Relaxed crystal structures

Ca2ZrO3 (P4/mmm), relaxed in r2SCAN:
{"group": "P4/mmm", "cell": {"a": 3.185, "c": 9.457}, "sites": [["Ca", "2g", 0, 0, 0.2979], ["Zr", "1c", 0.5, 0.5, 0], ["O", "1a", 0, 0, 0], ["O", "2h", 0.5, 0.5, 0.2186]]}

Ca2ZrO3 (I4/mmm), relaxed in r2SCAN:
{"group": "I4/mmm", "cell": {"a": 3.304, "c": 14.189}, "sites": [["Ca", "4e", 0, 0, 0.3351], ["Zr", "2a", 0, 0, 0], ["O", "2b", 0, 0, 0.5], ["O", "4e", 0, 0, 0.1626]]}

Ca2ZrO3 (R-3), relaxed in r2SCAN:
{"group": "R-3", "cell": {"a": 14.42, "c": 8.193}, "sites": [["Zr", "18f", 0.1101, 0.1268, 0.1571], ["Ca", "18f", 0.1528, 0.8978, 0.4976], ["Ca", "18f", 0.2492, 0.2859, 0.8361], ["O", "18f", 0.154, 0.8979, 0.0008], ["O", "18f", 0.1433, 0.0187, 0.3125], ["O", "18f", 0.2412, 0.2768, 0.3326]]}

Ca13Zr6O18 (R-3), relaxed in r2SCAN:
{"group": "R-3", "cell": {"a": 14.54, "c": 8.161}, "sites": [["Zr", "18f", 0.1117, 0.128, 0.1523], ["Ca", "18f", 0.158, 0.8946, 0.4988], ["Ca", "18f", 0.2465, 0.2829, 0.8336], ["Ca", "3b", 0, 0, 0.5], ["O", "18f", 0.155, 0.8971, 0.0002], ["O", "18f", 0.138, 0.0175, 0.3269], ["O", "18f", 0.245, 0.2798, 0.3328]]}

Ca2ZrO3 (Pm), relaxed in r2SCAN:
{"group": "Pm", "cell": {"a": 5.776, "b": 3.324, "c": 57.677, "beta": 87.9}, "sites": [["Zr", "1a", 0, 0, 0], ["O", "1b", 0.2238, 0.5, 0.0076], ["O", "1a", 0.8485, 0, 0.0331], ["Ca", "1b", 0.5573, 0.5, 0.0306], ["Ca", "1b", 0.0486, 0.5, 0.0541], ["O", "1a", 0.3401, 0, 0.0516], ["O", "1b", 0.6992, 0.5, 0.0764], ["Zr", "1a", 0.4753, 0, 0.0844], ["O", "1b", 0.2447, 0.5, 0.0933], ["O", "1a", 0.6049, 0, 0.117], ["Ca", "1b", 0.8949, 0.5, 0.1167], ["Ca", "1b", 0.3842, 0.5, 0.1376], ["O", "1a", 0.1038, 0, 0.1399], ["O", "1b", 0.7287, 0.5, 0.1555], ["Zr", "1a", 0.8796, 0, 0.1698], ["O", "1b", 0.0642, 0.5, 0.189], ["O", "1a", 0.6333, 0, 0.196], ["Ca", "1a", 0.2734, 0, 0.2134], ["Ca", "1b", 0.7638, 0.5, 0.2185], ["O", "1a", 0.9305, 0, 0.2411], ["O", "1b", 0.4155, 0.5, 0.2396], ["Ca", "1a", 0.5782, 0, 0.2648], ["Ca", "1b", 0.0846, 0.5, 0.2645], ["O", "1a", 0.2413, 0, 0.2891], ["O", "1b", 0.7369, 0.5, 0.2887], ["Ca", "1a", 0.897, 0, 0.313], ["Ca", "1b", 0.3971, 0.5, 0.3132], ["O", "1a", 0.5555, 0, 0.3374], ["O", "1b", 0.0544, 0.5, 0.3373], ["Ca", "1a", 0.213, 0, 0.3615], ["Ca", "1b", 0.7127, 0.5, 0.3616], ["O", "1a", 0.8719, 0, 0.3857], ["O", "1b", 0.3697, 0.5, 0.3857], ["Zr", "1a", 0.5273, 0, 0.41], ["Zr", "1b", 0.0278, 0.5, 0.4099], ["Zr", "1a", 0.1783, 0, 0.4528], ["Zr", "1b", 0.6902, 0.5, 0.4535], ["O", "1a", 0.8421, 0, 0.4757], ["Zr", "1a", 0.5059, 0, 0.4987], ["Zr", "1b", -0.0061, 0.5, 0.498], ["Zr", "1a", 0.1569, 0, 0.5415], ["Zr", "1b", 0.6563, 0.5, 0.5416], ["O", "1a", 0.8123, 0, 0.5658], ["O", "1b", 0.3143, 0.5, 0.5657], ["Ca", "1a", 0.471, 0, 0.59], ["Ca", "1b", 0.9716, 0.5, 0.5898], ["O", "1a", 0.1291, 0, 0.6141], ["O", "1b", 0.6294, 0.5, 0.6141], ["Ca", "1a", 0.7874, 0, 0.6383], ["Ca", "1b", 0.2869, 0.5, 0.6384], ["O", "1a", 0.4445, 0, 0.6626], ["O", "1b", 0.9455, 0.5, 0.6627], ["Ca", "1a", 0.1029, 0, 0.687], ["Ca", "1b", 0.6029, 0.5, 0.6867], ["O", "1a", 0.7587, 0, 0.7109], ["O", "1b", 0.263, 0.5, 0.7113], ["Ca", "1a", 0.4217, 0, 0.7352], ["Ca", "1b", 0.9153, 0.5, 0.7355], ["O", "1a", 0.0694, 0, 0.7589], ["O", "1b", 0.5844, 0.5, 0.7604], ["Ca", "1b", 0.2361, 0.5, 0.7815], ["Ca", "1a", 0.7265, 0, 0.7866], ["O", "1a", 0.3666, 0, 0.804], ["O", "1b", 0.9357, 0.5, 0.811], ["Zr", "1a", 0.1204, 0, 0.8302], ["O", "1b", 0.2712, 0.5, 0.8445], ["O", "1a", 0.8962, 0, 0.8601], ["Ca", "1b", 0.6158, 0.5, 0.8624], ["Ca", "1b", 0.1051, 0.5, 0.8833], ["O", "1a", 0.3951, 0, 0.883], ["O", "1b", 0.7553, 0.5, 0.9067], ["Zr", "1a", 0.5247, 0, 0.9156], ["O", "1b", 0.3008, 0.5, 0.9236], ["O", "1a", 0.6599, 0, 0.9484], ["Ca", "1b", 0.9514, 0.5, 0.9459], ["Ca", "1b", 0.4427, 0.5, 0.9694], ["O", "1a", 0.1515, 0, 0.9669], ["O", "1b", 0.7762, 0.5, 0.9924]]}

Ca2ZrO3 (P21/m), relaxed in r2SCAN:
{"group": "P2_1/m", "cell": {"a": 5.724, "b": 3.227, "c": 8.43, "beta": 90.36}, "sites": [["Zr", "2e", 0.2174, 0.25, 1.0008], ["O", "2e", 0.9067, 0.25, 0.1808], ["Ca", "2e", 0.5787, 0.25, 0.3313], ["O", "2e", 0.2532, 0.25, 0.5003], ["Ca", "2e", 0.9173, 0.25, 0.6655], ["O", "2e", 0.5799, 0.25, 0.8478]]}

Ca2ZrO3 (P1), relaxed in r2SCAN:
{"group": "P1", "cell": {"a": 5.793, "b": 5.771, "c": 26.966, "alpha": 92.07, "beta": 85.86, "gamma": 120.11}, "sites": [["O", "1a", 0, 0, 0], ["O", "1a", 0.3327, 0.6666, 0.0013], ["O", "1a", 0.6666, 0.3331, 0.0006], ["Ca", "1a", 0.3259, 0.0094, 0.0526], ["Ca", "1a", 0.6476, 0.6561, 0.0526], ["Ca", "1a", 0.9726, 0.3341, 0.0529], ["O", "1a", 0.6584, -0.0233, 0.1033], ["O", "1a", 0.9878, 0.7156, 0.1034], ["O", "1a", 0.249, 0.3072, 0.1035], ["Zr", "1a", 0.9502, -0.0019, 0.1521], ["Ca", "1a", 0.2853, 0.6696, 0.1521], ["O", "1a", 0.2128, -0.0237, 0.2001], ["O", "1a", 0.6262, 0.719, 0.2013], ["O", "1a", 0.9563, 0.3107, 0.2005], ["Ca", "1a", 0.5932, 0.0217, 0.2516], ["Ca", "1a", 0.906, 0.6476, 0.2517], ["Ca", "1a", 0.2499, 0.3362, 0.2521], ["O", "1a", 0.9289, -0.0242, 0.3034], ["O", "1a", 0.2579, 0.7186, 0.3021], ["O", "1a", 0.52, 0.3108, 0.3031], ["Zr", "1a", 0.215, -0.0038, 0.3515], ["Ca", "1a", 0.5531, 0.6723, 0.3515], ["O", "1a", 0.4804, -0.0243, 0.3996], ["O", "1a", 0.8946, 0.7187, 0.4008], ["O", "1a", 0.2246, 0.3107, 0.3999], ["Ca", "1a", 0.8627, 0.0217, 0.4515], ["Ca", "1a", 0.1755, 0.6476, 0.4514], ["Ca", "1a", 0.52, 0.3361, 0.451], ["O", "1a", 0.1971, -0.0238, 0.5029], ["O", "1a", 0.5267, 0.7188, 0.5017], ["O", "1a", 0.7882, 0.3107, 0.5025], ["Zr", "1a", 0.4816, -0.002, 0.551], ["Ca", "1a", 0.8181, 0.6694, 0.551], ["O", "1a", 0.7511, -0.0242, 0.5997], ["O", "1a", 0.1618, 0.7163, 0.5996], ["O", "1a", 0.4926, 0.3068, 0.5995], ["Ca", "1a", 0.1175, 0.0093, 0.6507], ["Ca", "1a", 0.442, 0.6564, 0.6507], ["Ca", "1a", 0.7946, 0.3334, 0.6505], ["O", "1a", 0.4334, -0.0004, 0.7032], ["O", "1a", 0.7674, 0.6664, 0.702], ["O", "1a", 0.1002, 0.3329, 0.7029], ["Ca", "1a", 0.7476, -0.0018, 0.7543], ["Ca", "1a", 0.0831, 0.6681, 0.7543], ["Ca", "1a", 0.4178, 0.3327, 0.7544], ["O", "1a", 0.0652, -0.0001, 0.8063], ["O", "1a", 0.3983, 0.6658, 0.8062], ["O", "1a", 0.7324, 0.333, 0.8062], ["Zr", "1a", 0.3814, -0.0001, 0.8581], ["Zr", "1a", 0.7147, 0.6664, 0.8581], ["Zr", "1a", 0.0479, 0.3332, 0.858], ["Zr", "1a", 0.6844, -0.0012, 0.9488], ["Zr", "1a", 0.0181, 0.6678, 0.9488], ["Zr", "1a", 0.3485, 0.3324, 0.9488]]}

Ca3Zr2O4 (P-3m1), relaxed in r2SCAN:
{"group": "P-3m1", "cell": {"a": 3.317, "c": 13.639}, "sites": [["Ca", "1a", 0, 0, 0], ["O", "2d", "1/3", "2/3", 0.1028], ["Ca", "2d", "2/3", "1/3", 0.2049], ["O", "2c", 0, 0, 0.3077], ["Zr", "2d", "1/3", "2/3", 0.4102]]}

Ca2ZrO3 (P63/mmc), relaxed in r2SCAN+rVV10:
{"group": "P6_3/mmc", "cell": {"a": 3.246, "c": 16.802}, "sites": [["Ca", "4f", "1/3", "2/3", 0.0838], ["Zr", "2b", 0, 0, 0.25], ["O", "2a", 0, 0, 0], ["O", "4f", "2/3", "1/3", 0.1669]]}

Ca2ZrO3 (C2/m), relaxed in r2SCAN:
{"group": "C2/m", "cell": {"a": 66.872, "b": 3.342, "c": 6.009, "beta": 94.81}, "sites": [["Ca", "4i", 0.1043, 0, 0.4466], ["Ca", "4i", 0.1464, 0, 0.8198], ["Ca", "4i", 0.1878, 0, 0.1924], ["Ca", "4i", 0.2293, 0, 0.5641], ["Ca", "4i", 0.2707, 0, 0.9358], ["Ca", "4i", 0.3121, 0, 0.3075], ["Ca", "4i", 0.3537, 0, 0.6782], ["Ca", "4i", 0.3943, 0, 0.048], ["Zr", "4i", 0.0235, 0, 0.4064], ["Zr", "4i", 0.0637, 0, 0.0725], ["Zr", "4i", 0.4373, 0, 0.3707], ["Zr", "4i", 0.4762, 0, 0.1355], ["O", "4i", 0.0079, 0, 0.7024], ["O", "4i", 0.0315, 0, 0.0772], ["O", "4i", 0.0559, 0, 0.4149], ["O", "4i", 0.0838, 0, 0.7801], ["O", "4i", 0.1259, 0, 0.1355], ["O", "4i", 0.1671, 0, 0.5072], ["O", "4i", 0.2086, 0, 0.8784], ["O", "4i", 0.25, 0, 0.2501], ["O", "4i", 0.2915, 0, 0.6218], ["O", "4i", 0.3329, 0, 0.9939], ["O", "4i", 0.3746, 0, 0.3658], ["O", "4i", 0.4147, 0, 0.7526]]}
